Relaxed structures: MgTiAu4

Films of MgTiAu4 with (010) faces were cut to different thicknesses. Each has the bulk's composition, and bare surfaces. Indices refer to the conventional cell of the ordered crystal (Cmmm). On the tetragonal axes of the simpler crystal in which Mg and Ti aren't told apart, (010) is of the type {001}. The in-plane lattice was held at the bulk's, and all atoms relaxed.

The (010) surface of MgTiAu4 (Cmmm), 4.3 Å film, relaxed in r2SCAN (VASP):
6
Lattice="4.8621 0 0 0 4.8397 0 0 0 15.8165" pbc="T T F"
Au 0 0 6.457
Au 2.431 2.42 6.456
Ti 2.431 0 7.908
Mg 0 2.42 7.908
Au 0 0 9.36
Au 2.431 2.42 9.361

The (010) surface of MgTiAu4 (Cmmm), 4.3 Å film, relaxed in PBEsol (VASP):
6
Lattice="4.8255 0 0 0 4.8055 0 0 0 15.8165" pbc="T T F"
Au 0 0 6.464
Au 2.413 2.403 6.463
Ti 2.413 0 7.908
Mg 0 2.403 7.908
Au 0 0 9.352
Au 2.413 2.403 9.353

The (010) surface of MgTiAu4 (Cmmm), 8.6 Å film, relaxed in r2SCAN (VASP) (doubtful):
12
Lattice="4.8621 0 0 0 4.8397 0 0 0 20.1238" pbc="T T F"
Au 0 0 6.435
Au 2.431 2.42 6.508
Mg 0 2.42 7.792
Ti 2.431 0 7.902
Au 0 0 9.296
Au 2.431 2.42 9.333
Au 2.431 0 10.791
Au 0 2.42 10.828
Ti 2.431 2.42 12.222
Mg 0 0 12.332
Au 2.431 0 13.616
Au 0 2.42 13.689

The (010) surface of MgTiAu4 (Cmmm), 8.6 Å film, relaxed in PBEsol (VASP):
12
Lattice="4.8255 0 0 0 4.8055 0 0 0 20.1238" pbc="T T F"
Au 0 0 6.475
Au 2.413 2.403 6.543
Mg 0 2.403 7.821
Ti 2.413 0 7.926
Au 0 0 9.312
Au 2.413 2.403 9.349
Au 2.413 0 10.774
Au 0 2.403 10.811
Ti 2.413 2.403 12.198
Mg 0 0 12.303
Au 2.413 0 13.581
Au 0 2.403 13.648

The (010) surface of MgTiAu4 (Cmmm), 12.9 Å film, relaxed in r2SCAN (VASP) (doubtful):
18
Lattice="4.8621 0 0 0 4.8397 0 0 0 24.4312" pbc="T T F"
Au 0 0 6.436
Au 2.431 2.42 6.504
Mg 0 2.42 7.808
Ti 2.431 0 7.926
Au 0 0 9.264
Au 2.431 2.42 9.327
Au 2.431 0 10.804
Au 0 2.42 10.811
Mg 0 0 12.216
Ti 2.431 2.42 12.216
Au 2.431 0 13.627
Au 0 2.42 13.62
Au 2.431 2.42 15.104
Au 0 0 15.168
Ti 2.431 0 16.505
Mg 0 2.42 16.623
Au 2.431 2.42 17.927
Au 0 0 17.996

The (010) surface of MgTiAu4 (Cmmm), 12.9 Å film, relaxed in PBEsol (VASP):
18
Lattice="4.8255 0 0 0 4.8055 0 0 0 24.4312" pbc="T T F"
Au 0 0 6.491
Au 2.413 2.403 6.55
Mg 0 2.403 7.844
Ti 2.413 0 7.952
Au 0 0 9.297
Au 2.413 2.403 9.359
Au 2.413 0 10.809
Au 0 2.403 10.819
Mg 0 0 12.216
Ti 2.413 2.403 12.216
Au 2.413 0 13.622
Au 0 2.403 13.612
Au 0 0 15.135
Au 2.413 2.403 15.072
Ti 2.413 0 16.479
Mg 0 2.403 16.588
Au 0 0 17.94
Au 2.413 2.403 17.881

The (010) surface of MgTiAu4 (Cmmm), 17.2 Å film, relaxed in r2SCAN (VASP):
24
Lattice="4.8621 0 0 0 4.8397 0 0 0 28.7385" pbc="T T F"
Au 0 0 6.423
Au 2.431 2.42 6.489
Mg 0 2.42 7.794
Ti 2.431 0 7.915
Au 0 0 9.248
Au 2.431 2.42 9.312
Au 2.431 0 10.79
Au 0 2.42 10.796
Mg 0 0 12.217
Ti 2.431 2.42 12.218
Au 2.431 0 13.616
Au 0 2.42 13.582
Au 2.431 2.42 15.123
Au 0 0 15.157
Ti 2.431 0 16.521
Mg 0 2.42 16.522
Au 0 0 17.943
Au 2.431 2.42 17.948
Au 2.431 0 19.426
Au 0 2.42 19.491
Ti 2.431 2.42 20.824
Mg 0 0 20.945
Au 2.431 0 22.249
Au 0 2.42 22.315

The (010) surface of MgTiAu4 (Cmmm), 17.2 Å film, relaxed in PBEsol (VASP):
24
Lattice="4.8255 0 0 0 4.8055 0 0 0 28.7385" pbc="T T F"
Au 0 0 6.502
Au 2.413 2.403 6.56
Mg 0 2.403 7.851
Ti 2.413 0 7.964
Au 0 0 9.302
Au 2.413 2.403 9.364
Au 2.413 0 10.814
Au 0 2.403 10.822
Mg 0 0 12.232
Ti 2.413 2.403 12.235
Au 2.413 0 13.63
Au 0 2.403 13.593
Au 0 0 15.146
Au 2.413 2.403 15.109
Ti 2.413 0 16.504
Mg 0 2.403 16.507
Au 0 0 17.916
Au 2.413 2.403 17.924
Au 2.413 0 19.374
Au 0 2.403 19.436
Ti 2.413 2.403 20.775
Mg 0 0 20.888
Au 2.413 0 22.179
Au 0 2.403 22.237
